Relaxed crystal structures

AgVNO5 (Cmmm), relaxed in r2SCAN+U+rVV10:
{"group": "Cmmm", "cell": {"a": 11.356, "b": 13.621, "c": 3.157}, "sites": [["Ag", "4g", 0.1375, 0, 0], ["V", "4j", 0, 0.1954, 0.5], ["N", "4h", 0.4191, 0, 0.5], ["O", "4i", 0, 0.2586, 0], ["O", "8q", 0.1166, 0.1213, 0.5], ["O", "8q", 0.1218, 0.4197, 0.5]]}

AgVNO5 (P21/m), relaxed in r2SCAN+U+rVV10:
{"group": "P2_1/m", "cell": {"a": 10.349, "b": 3.597, "c": 10.998, "beta": 102.89}, "sites": [["Ag", "2e", 0.1067, 0.25, 0.4004], ["Ag", "2e", 0.1197, 0.25, 0.9151], ["V", "2e", 0.5698, 0.25, 0.6065], ["V", "2e", 0.5759, 0.25, 0.9276], ["N", "2e", 0.1141, 0.25, 0.1304], ["N", "2e", 0.2322, 0.25, 0.666], ["O", "2e", 0.0162, 0.25, 0.1882], ["O", "2e", 0.1078, 0.25, 0.6172], ["O", "2e", 0.2236, 0.25, 0.197], ["O", "2e", 0.2723, 0.25, 0.7816], ["O", "2e", 0.3104, 0.25, 0.5953], ["O", "2e", 0.4737, 0.25, 0.0593], ["O", "2e", 0.4785, 0.25, 0.4271], ["O", "2e", 0.5627, 0.25, 0.7664], ["O", "2e", 0.7234, 0.25, 0.6062], ["O", "2e", 0.7293, 0.25, 0.9967]]}

AgVO3 (Cm), no spin, relaxed in r2SCAN+U+rVV10:
{"group": "Cm", "cell": {"a": 17.866, "b": 3.561, "c": 7.943, "beta": 104.51}, "sites": [["Ag", "2a", 0.5, 0.5, 0], ["Ag", "2a", 0.4502, 0, 0.6315], ["Ag", "2a", 0.0475, 0.5, 0.3616], ["Ag", "2a", 0.2459, 0.5, 0.5402], ["V", "2a", 0.3206, 0, 0.9351], ["V", "2a", 0.1791, 0.5, 0.0597], ["V", "2a", 0.3688, 0.5, 0.2725], ["V", "2a", 0.1278, 0, 0.7221], ["O", "2a", 0.3085, 0.5, -0.0032], ["O", "2a", 0.189, 0, 0.9914], ["O", "2a", 0.3478, 0, 0.2085], ["O", "2a", 0.1503, 0.5, 0.7818], ["O", "2a", 0.261, 0, 0.7326], ["O", "2a", 0.2392, 0.5, 0.2571], ["O", "2a", 0.4087, 0, 0.9032], ["O", "2a", 0.091, 0.5, 0.0927], ["O", "2a", 0.4624, 0.5, 0.2628], ["O", "2a", 0.0345, 0, 0.7328], ["O", "2a", 0.3769, 0.5, 0.4881], ["O", "2a", 0.1213, 0, 0.5069]]}

AgVNO5 (C2/m), relaxed in r2SCAN+U+rVV10:
{"group": "C2/m", "cell": {"a": 15.363, "b": 3.538, "c": 36.17, "beta": 93.24}, "sites": [["V", "4i", 0.2097, 0, 0.1618], ["V", "4i", 0.9923, 0, 0.1607], ["V", "4i", 0.5778, 0, 0.1004], ["V", "4i", 0.801, 0, 0.101], ["V", "4i", 0.6901, 0, 0.0218], ["O", "4i", 0.8974, 0, 0.1312], ["O", "4i", 0.7037, 0, 0.1458], ["O", "4i", 0.5186, 0, 0.1497], ["O", "4i", 0.2911, 0, 0.1925], ["O", "4i", 0.118, 0, 0.1879], ["O", "4i", 0.9555, 0, 0.2015], ["O", "4i", 0.0897, 0, 0.1153], ["O", "4i", 0.2744, 0, 0.1117], ["O", "4i", 0.4978, 0, 0.0719], ["O", "4i", 0.6732, 0, 0.0717], ["O", "4i", 0.8366, 0, 0.0608], ["O", "4i", 0.7718, 0, 0.9806], ["O", "4i", 0.596, 0, 0.0036], ["Ag", "4i", 0.834, 0, 0.2358], ["Ag", "4i", 0.5849, 0, 0.2287], ["Ag", "4i", 0.817, 0, 0.3492], ["Ag", "4i", 0.076, 0, 0.365], ["Ag", "4i", 0.6767, 0, 0.5117], ["N", "4i", 0.1926, 0, 0.2886], ["O", "4i", 0.1175, 0, 0.2737], ["O", "4i", 0.2579, 0, 0.2691], ["O", "4i", 0.2036, 0, 0.3237], ["N", "4i", 0.4659, 0, 0.3013], ["O", "4i", 0.4566, 0, 0.2663], ["O", "4i", 0.3994, 0, 0.3199], ["O", "4i", 0.5405, 0, 0.3169], ["N", "4i", 0.703, 0, 0.4299], ["O", "4i", 0.6904, 0, 0.3954], ["O", "4i", 0.6394, 0, 0.4502], ["O", "4i", 0.7799, 0, 0.4444], ["N", "4i", 0.4249, 0, 0.4109], ["O", "4i", 0.3501, 0, 0.3949], ["O", "4i", 0.4919, 0, 0.3923], ["O", "4i", 0.4339, 0, 0.4453], ["N", "4i", 0.0341, 0, 0.4964]]}

AgNO3 (Cmcm), no spin, relaxed in r2SCAN+U+rVV10:
{"group": "Cmcm", "cell": {"a": 3.138, "b": 12.469, "c": 6.149}, "sites": [["Ag", "4c", 0, 0.1447, 0.25], ["N", "4c", 0, 0.3877, 0.25], ["O", "4c", 0, 0.4871, 0.25], ["O", "8f", 0, 0.3346, 0.075]]}

AgVNO5 (C2), no spin, relaxed in r2SCAN+U+rVV10:
{"group": "C2", "cell": {"a": 15.534, "b": 3.558, "c": 35.627, "beta": 91.88}, "sites": [["V", "4c", 0.1994, 0.0062, 0.1633], ["V", "4c", 0.9833, 0, 0.1613], ["V", "4c", 0.5725, 0.0033, 0.1009], ["V", "4c", 0.7946, 0.0052, 0.1024], ["V", "4c", 0.6897, 0.0045, 0.0218], ["O", "4c", 0.8897, 0.0044, 0.132], ["O", "4c", 0.6959, 0.0056, 0.1476], ["O", "4c", 0.5097, 0.0024, 0.1502], ["O", "4c", 0.275, 0.0072, 0.1963], ["O", "4c", 0.1057, 0.0044, 0.1888], ["O", "4c", 0.9451, -0.0043, 0.2025], ["O", "4c", 0.0836, 0.0034, 0.1158], ["O", "4c", 0.2679, 0.0051, 0.1134], ["O", "4c", 0.4957, 0.0034, 0.0716], ["O", "4c", 0.6695, 0.0042, 0.0725], ["O", "4c", 0.831, 0.0051, 0.0614], ["O", "4c", 0.7732, 0.0045, 0.9805], ["O", "4c", 0.5978, 0.0045, 0.0033], ["Ag", "4c", 0.821, 0.0103, 0.2366], ["Ag", "4c", 0.5791, 0.9871, 0.23], ["Ag", "4c", 0.7831, 0.041, 0.352], ["Ag", "4c", 0.0334, 1.0269, 0.367], ["Ag", "4c", 0.6821, 0.5522, 0.5079], ["N", "4c", 0.1614, -0.1249, 0.2965], ["O", "4c", 0.0991, 0.9696, 0.2754], ["O", "4c", 0.218, 0.6544, 0.2853], ["O", "4c", 0.1669, -0.0061, 0.3298], ["N", "4c", 0.4328, 0.1039, 0.2969], ["O", "4c", 0.443, -0.0461, 0.2657], ["O", "4c", 0.3673, 0.3083, 0.3011], ["O", "4c", 0.4862, 1.0542, 0.3236], ["N", "4c", 0.6775, -0.122, 0.4269], ["O", "4c", 0.655, -0.1034, 0.3929], ["O", "4c", 0.6349, 0.6815, 0.4488], ["O", "4c", 0.7425, 0.0599, 0.4379], ["N", "4c", 0.4005, 0.0285, 0.4155], ["O", "4c", 0.3441, 0.0431, 0.3894], ["O", "4c", 0.4793, 1.0267, 0.4082], ["O", "4c", 0.3792, 1.0172, 0.4491], ["N", "4c", 0.0327, -0.1852, 0.4948]]}

AgVNO5 (P-1), relaxed in r2SCAN+U+rVV10:
{"group": "P-1", "cell": {"a": 7.93, "b": 3.566, "c": 35.46, "alpha": 88.47, "beta": 91.62, "gamma": 103.17}, "sites": [["V", "2i", 0.395, 0.1552, 0.164], ["V", "2i", 0.9606, 0.9291, 0.1625], ["V", "2i", 0.1406, 0.5405, 0.1017], ["V", "2i", 0.5863, 0.767, 0.1027], ["V", "2i", 0.3786, 0.6826, 0.022], ["O", "2i", 0.7758, 0.8517, 0.1323], ["O", "2i", 0.3875, 0.6549, 0.1485], ["O", "2i", 0.014, 0.4625, 0.1514], ["O", "2i", 0.5446, 0.2236, 0.1973], ["O", "2i", 0.2045, 0.051, 0.1896], ["O", "2i", 0.8781, 0.8699, 0.2035], ["O", "2i", 0.1635, 0.0482, 0.1164], ["O", "2i", 0.5326, 0.2364, 0.1139], ["O", "2i", 0.9869, 0.4708, 0.0725], ["O", "2i", 0.3367, 0.6475, 0.073], ["O", "2i", 0.6612, 0.8159, 0.0615], ["O", "2i", 0.5474, 0.7793, 0.9804], ["O", "2i", 0.1941, 0.5939, 0.0036], ["Ag", "2i", 0.634, 0.7482, 0.2391], ["Ag", "2i", 0.1691, 0.5141, 0.2311], ["Ag", "2i", 0.5626, 0.6675, 0.3585], ["Ag", "2i", 0.0458, 0.9341, 0.3655], ["Ag", "2i", 0.3643, 0.1924, 0.5109], ["N", "2i", 0.3635, 0.9905, 0.2993], ["O", "2i", 0.2647, 0.0366, 0.2724], ["O", "2i", 0.4887, 0.8346, 0.294], ["O", "2i", 0.3412, 0.0927, 0.3319], ["N", "2i", 0.9005, 0.4699, 0.2967], ["O", "2i", 0.9025, 0.3233, 0.2651], ["O", "2i", 0.7756, 0.6063, 0.3053], ["O", "2i", 0.0272, 0.482, 0.3196], ["N", "2i", 0.3323, 0.4674, 0.4286], ["O", "2i", 0.2776, 0.4428, 0.3952], ["O", "2i", 0.2578, 0.233, 0.4532], ["O", "2i", 0.4625, 0.7296, 0.4364], ["N", "2i", 0.7985, 0.2155, 0.416], ["O", "2i", 0.755, 0.2781, 0.3821], ["O", "2i", 0.9194, 0.0516, 0.4224], ["O", "2i", 0.7194, 0.3168, 0.4425], ["N", "2i", 0.0514, 0.6224, 0.4957]]}

AgVNO5 (P21/m), relaxed in r2SCAN+U+rVV10:
{"group": "P2_1/m", "cell": {"a": 6.536, "b": 3.747, "c": 8.272, "beta": 99.65}, "sites": [["Ag", "2e", 0.0038, 0.25, 0.3183], ["V", "2e", 0.4316, 0.25, 0.6185], ["N", "2e", 0.705, 0.25, 0.8913], ["O", "2e", 0.1753, 0.25, 0.6076], ["O", "2e", 0.5039, 0.25, 0.4044], ["O", "2e", 0.5079, 0.25, 0.8711], ["O", "2e", 0.7791, 0.25, 0.756], ["O", "2e", 0.8141, 0.25, 0.0247]]}

AgVNO5 (P21/c), relaxed in r2SCAN+U+rVV10:
{"group": "P2_1/c", "cell": {"a": 9.204, "b": 8.008, "c": 5.836, "beta": 89.96}, "sites": [["V", "4e", 0.3625, 0.1354, 0.2489], ["O", "4e", 0.2647, -0.0429, 0.2449], ["O", "4e", 0.5376, 0.0964, 0.2497], ["O", "4e", 0.3169, 0.2492, 0.9986], ["Ag", "4e", 0.7082, 0.2545, 0.0007], ["N", "4e", 0.0361, 0.0749, -0.0977], ["O", "4e", 0.8893, -0.0148, 0.2416], ["O", "4e", 0.0002, 0.214, 0.9463]]}

AgVNO5 (C2), relaxed in r2SCAN+U+rVV10:
{"group": "C2", "cell": {"a": 15.328, "b": 3.579, "c": 35.282, "beta": 89.01}, "sites": [["V", "4c", 0.1837, 0.0072, 0.1639], ["V", "4c", 0.9662, -0.0005, 0.1639], ["V", "4c", 0.5608, 0.004, 0.1026], ["V", "4c", 0.7846, 0.0064, 0.1029], ["V", "4c", 0.6872, 0.0054, 0.0221], ["O", "4c", 0.8762, 0.0054, 0.1332], ["O", "4c", 0.6808, 0.0067, 0.1488], ["O", "4c", 0.4934, 0.003, 0.1526], ["O", "4c", 0.2564, 0.0077, 0.1972], ["O", "4c", 0.086, 0.0053, 0.1904], ["O", "4c", 0.9208, 0.9943, 0.205], ["O", "4c", 0.0714, 0.0041, 0.117], ["O", "4c", 0.2566, 0.0062, 0.1139], ["O", "4c", 0.4858, 0.0042, 0.0733], ["O", "4c", 0.6619, 0.0051, 0.0733], ["O", "4c", 0.8265, 0.0062, 0.0615], ["O", "4c", 0.7757, 0.0054, 0.9803], ["O", "4c", 0.5959, 0.0054, 0.0037], ["Ag", "4c", 0.7915, -0.0012, 0.2391], ["Ag", "4c", 0.5695, 0.9877, 0.2322], ["Ag", "4c", 0.7727, 1.0822, 0.3561], ["Ag", "4c", -0.0084, 0.0629, 0.3692], ["Ag", "4c", 0.1709, 1.0895, 0.4903], ["N", "4c", 0.1465, 0.9118, 0.3001], ["O", "4c", 0.0904, 0.9693, 0.2751], ["O", "4c", 0.2105, 0.6991, 0.2929], ["O", "4c", 0.1396, 0.0583, 0.3317], ["N", "4c", 0.4153, 0.1086, 0.2991], ["O", "4c", 0.4274, 0.9511, 0.2681], ["O", "4c", 0.3476, 0.3041, 0.3041], ["O", "4c", 0.4695, 0.0752, 0.3254], ["N", "4c", 0.6233, 0.1635, 0.4207], ["O", "4c", 0.6831, 0.1219, 0.4449], ["O", "4c", 0.5594, 0.3653, 0.4286], ["O", "4c", 0.63, 1.0022, 0.3896], ["N", "4c", 0.3486, 0.9468, 0.4284], ["O", "4c", 0.3264, 0.0597, 0.4614], ["O", "4c", 0.4107, 0.7266, 0.4252], ["O", "4c", 0.3069, 1.0551, 0.4003], ["N", "4c", 0.0298, 0.3989, 0.4912]]}

AgV5O13 (C2/m), no spin, relaxed in r2SCAN+U+rVV10:
{"group": "C2/m", "cell": {"a": 15.254, "b": 3.565, "c": 17.707, "beta": 70.65}, "sites": [["V", "4i", 0.0568, 0, 0.3459], ["V", "4i", 0.8388, 0, 0.3486], ["V", "4i", 0.4813, 0, 0.2177], ["V", "4i", 0.7065, 0, 0.2172], ["V", "4i", 0.6696, 0, 0.0469], ["O", "4i", 0.7739, 0, 0.2819], ["O", "4i", 0.5656, 0, 0.3144], ["O", "4i", 0.3753, 0, 0.3243], ["O", "4i", 0.1064, 0, 0.4148], ["O", "4i", 0.9388, 0, 0.4045], ["O", "4i", 0.7603, 0, 0.4345], ["O", "4i", 0.9813, 0, 0.2487], ["O", "4i", 0.1689, 0, 0.2403], ["O", "4i", 0.4279, 0, 0.1565], ["O", "4i", 0.6051, 0, 0.1551], ["O", "4i", 0.7806, 0, 0.13], ["O", "4i", 0.7908, 0, 0.9582], ["O", "4i", 0.5918, 0, 0.0083], ["Ag", "4i", 0.6021, 0, 0.5031]]}

AgVNO5 (P21/m), relaxed in HSE06+D3:
{"group": "P2_1/m", "cell": {"a": 6.683, "b": 3.723, "c": 8.391, "beta": 100.11}, "sites": [["Ag", "2e", -0.0059, 0.25, 0.3157], ["V", "2e", 0.4323, 0.25, 0.6149], ["N", "2e", 0.7057, 0.25, 0.8842], ["O", "2e", 0.1852, 0.25, 0.6041], ["O", "2e", 0.5014, 0.25, 0.4056], ["O", "2e", 0.5147, 0.25, 0.8636], ["O", "2e", 0.7785, 0.25, 0.7541], ["O", "2e", 0.8104, 0.25, 0.0156]]}

AgVNO5 (P-1), relaxed in r2SCAN+U+rVV10:
{"group": "P-1", "cell": {"a": 6.089, "b": 7.13, "c": 9.981, "alpha": 71.76, "beta": 90.04, "gamma": 71.27}, "sites": [["Ag", "2i", 0.1765, 0.2255, 0.1303], ["Ag", "2i", 0.3144, 0.6975, 0.1455], ["V", "2i", 0.2008, 0.8347, 0.4621], ["V", "2i", 0.1914, 0.3444, 0.4496], ["N", "2i", 0.2798, 0.0683, 0.8595], ["N", "2i", 0.3248, 0.5606, 0.8339], ["O", "2i", 0.1103, 0.1353, 0.9238], ["O", "2i", 0.1388, 0.584, 0.5019], ["O", "2i", 0.1343, 0.0919, 0.495], ["O", "2i", 0.1822, 0.906, 0.2913], ["O", "2i", 0.1655, 0.4289, 0.2792], ["O", "2i", 0.2238, 0.5402, 0.9452], ["O", "2i", 0.217, 0.7137, 0.7299], ["O", "2i", 0.308, 0.1752, 0.7414], ["O", "2i", 0.4271, 0.8867, 0.922], ["O", "2i", 0.4964, 0.2526, 0.4911]]}
